Relaxed point defects in MgTe (P63mc)

Each is one defect in a periodic cell, named by the atoms that it adds and removes. Nearby atoms may have rearranged, and its site needn't be the most stable one. Unless it was free, the lattice is the bulk crystal's, which may come from another functional.

One interstitial H atom (HMg24Te24, charge +1), relaxed in r2SCAN+rVV10:
49
Lattice="9.1197 0 -7.4237 -4.5598 7.8979 -7.4237 4.5598 7.8979 7.4237" pbc="T T T"
Mg 4.561 5.287 -11.13
Te 4.52 5.274 -8.352
Te 2.274 9.208 -8.378
Te 6.814 9.206 -8.335
Mg 2.255 6.595 -7.416
Mg 6.778 6.58 -7.422
Mg 4.535 10.514 -7.404
Mg 9.086 10.513 -7.409
Mg 6.822 14.417 -7.445
H 9.268 2.591 -6.052
Te 4.587 2.678 -4.68
Te -2.293 6.588 -4.667
Te 6.836 14.457 -4.658
Te 2.323 6.628 -4.629
Te 6.846 6.627 -4.64
Te 0.055 10.534 -4.65
Te 4.574 10.548 -4.627
Te 9.09 10.558 -4.625
Te 9.166 2.636 -4.385
Mg 2.407 1.265 -3.727
Mg 6.75 1.251 -3.731
Mg 4.589 5.291 -3.715
Mg 0.022 5.406 -3.72
Mg 9.142 5.415 -3.718
Mg -2.122 9.157 -3.671
Mg 2.325 9.245 -3.665
Mg 6.825 9.244 -3.67
Mg 11.294 9.162 -3.741
Mg 4.58 13.149 -3.665
Mg 0.037 13.156 -3.718
Mg -0.03 2.622 -1.415
Te 2.313 1.286 -0.924
Te 9.098 5.231 -0.948
Te -0.03 5.315 -0.92
Te 4.566 5.253 -0.937
Te 2.272 9.223 -0.867
Te 6.791 9.205 -0.873
Te 11.323 9.158 -0.939
Te -0.025 13.127 -0.941
Te 4.546 13.136 -0.865
Mg 4.578 2.642 -0.014
Mg 2.302 6.569 -0.043
Mg 6.839 6.56 -0.002
Mg 9.078 10.549 -0.043
Mg 2.236 14.44 -0.03
Mg 4.537 10.522 0.081
Te 2.332 6.569 2.743
Te 6.878 6.558 2.788
Te 4.574 10.545 2.979

One interstitial H atom (HMg24Te24, atomic moments summing to 0.5 μB), relaxed in r2SCAN+rVV10:
49
Lattice="9.1197 0 -7.4237 -4.5598 7.8979 -7.4237 4.5598 7.8979 7.4237" pbc="T T T"
Mg 4.599 5.293 -11.151
Mg 2.211 9.19 -11.018
Te 4.56 5.265 -8.365
Te 6.886 9.158 -8.254
Te 2.206 9.182 -8.248
Mg 4.554 10.517 -7.545
Mg 2.263 6.536 -7.428
Mg 6.846 6.524 -7.397
Mg 6.857 14.502 -7.394
H 9.029 2.616 -6.062
Te 4.608 2.639 -4.705
Te -2.273 6.614 -4.705
Te 4.581 10.542 -4.711
Te 9.13 10.564 -4.655
Te 2.324 6.584 -4.648
Te 6.869 6.573 -4.617
Te 0.006 10.544 -4.611
Te 6.872 14.51 -4.615
Te 9.143 2.641 -4.023
Mg 0.008 5.299 -3.819
Mg 2.32 9.235 -3.764
Mg 6.842 9.231 -3.766
Mg 4.582 13.155 -3.766
Mg 4.588 5.248 -3.729
Mg 9.153 5.372 -3.6
Mg -2.179 9.163 -3.604
Te 11.317 9.152 -1.066
Te 2.323 1.29 -1.028
Te -0.017 5.315 -1.043
Te 2.282 9.21 -0.965
Te 6.819 9.212 -0.968
Te 4.547 13.144 -0.966
Te 4.559 5.242 -0.943
Te -0.025 13.162 -0.94
Te 9.118 5.318 -0.827
Mg -0.037 2.614 -0.469
Mg 2.269 6.565 -0.084
Mg 9.113 10.518 -0.076
Mg 2.268 14.478 -0.075
Mg 4.506 2.637 0.033
Mg 6.803 6.598 -0.002
Mg 0.025 10.535 -0.01
Mg 4.552 10.523 -0.046
Te 2.285 6.558 2.709
Te 4.583 10.538 2.748
Te 6.841 6.575 2.778
Mg 2.28 9.194 3.583
Mg 6.89 9.222 3.617
Mg 4.553 5.285 3.699

One interstitial H atom (HMg48Te48, charge -1), relaxed in r2SCAN+rVV10:
97
Lattice="0 0 14.8473 13.6795 7.8979 0 0 15.7958 0" pbc="T T T"
Mg 13.657 9.851 0.102
Mg 1.696 14.777 0.099
Mg 11.894 22.651 0.084
H 13.656 23.67 0.517
Te 2.274 6.574 2.747
Te 4.555 10.517 2.75
Te -0.001 2.623 2.823
Te 6.832 6.574 2.754
Te 9.125 10.517 2.786
Te 2.274 14.47 2.824
Te 6.834 14.466 2.774
Te 11.392 14.471 2.77
Te 4.552 18.415 2.784
Te 9.115 18.415 2.767
Te 13.672 18.431 2.783
Te 11.389 22.368 2.826
Mg -0.001 5.27 3.673
Mg 4.549 5.266 3.668
Mg 2.28 9.202 3.664
Mg 6.83 9.203 3.671
Mg 11.412 9.199 3.727
Mg 4.559 13.139 3.677
Mg 9.116 13.156 3.689
Mg 2.267 17.095 3.726
Mg 6.84 17.098 3.686
Mg 11.391 17.102 3.684
Mg 9.1 21.047 3.673
Mg 13.671 21.071 3.725
Te 4.556 5.279 6.473
Te 2.292 9.196 6.47
Te 6.817 9.201 6.476
Te 11.38 9.218 6.513
Te 4.568 13.147 6.477
Te 9.112 13.176 6.49
Te 13.676 13.172 6.473
Te 2.294 17.114 6.513
Te 6.854 17.098 6.487
Te 11.377 17.093 6.485
Te 9.097 21.044 6.473
Te 13.673 21.037 6.51
Mg 2.273 6.571 7.428
Mg 6.839 6.576 7.424
Mg 4.551 10.528 7.432
Mg 9.084 10.54 7.389
Mg 13.678 10.54 7.39
Mg 2.289 14.464 7.39
Mg 6.827 14.472 7.439
Mg 11.4 14.466 7.44
Mg 4.586 18.442 7.386
Mg 9.119 18.428 7.439
Mg 13.677 18.386 7.38
Mg 11.377 22.362 7.384
Te 2.257 6.543 10.224
Te 6.865 6.574 10.222
Te 4.532 10.548 10.228
Te 9.067 10.547 10.169
Te 13.668 10.534 10.166
Te 11.399 14.44 10.237
Te 2.281 14.461 10.166
Te 6.801 14.473 10.236
Te 4.595 18.44 10.166
Te 9.127 18.442 10.237
Te 13.666 18.366 10.16
Te 11.377 22.359 10.163
Mg 11.366 9.215 11.018
Mg 2.29 17.113 11.02
Mg 13.668 21.022 11.014
Mg 4.571 5.262 11.132
Mg 2.266 9.185 11.133
Mg 6.813 9.215 11.135
Mg 11.392 17.079 11.149
Mg 9.09 13.16 11.158
Mg 6.846 17.112 11.151
Mg 9.142 21.068 11.247
Mg 13.668 13.115 11.251
Mg 4.518 13.175 11.254
Te 11.204 9.287 13.772
Te 2.433 17.188 13.773
Te 13.654 20.839 13.767
Te 4.609 5.286 13.918
Te 2.264 9.113 13.919
Te 6.75 9.229 13.92
Te 9.031 13.191 13.943
Te 11.377 17.007 13.934
Te 6.893 17.123 13.937
Te 13.659 12.87 14.015
Te 4.306 13.278 14.018
Te 9.325 21.164 14.014
Mg 2.205 6.447 14.782
Mg 6.942 6.57 14.792
Mg 4.472 10.611 14.785
Mg 9.012 10.562 14.835
Mg 11.439 14.346 14.81
Mg 6.693 14.464 14.815
Mg 13.661 18.305 14.832
Mg 4.63 18.458 14.832
Mg 9.17 18.502 14.805
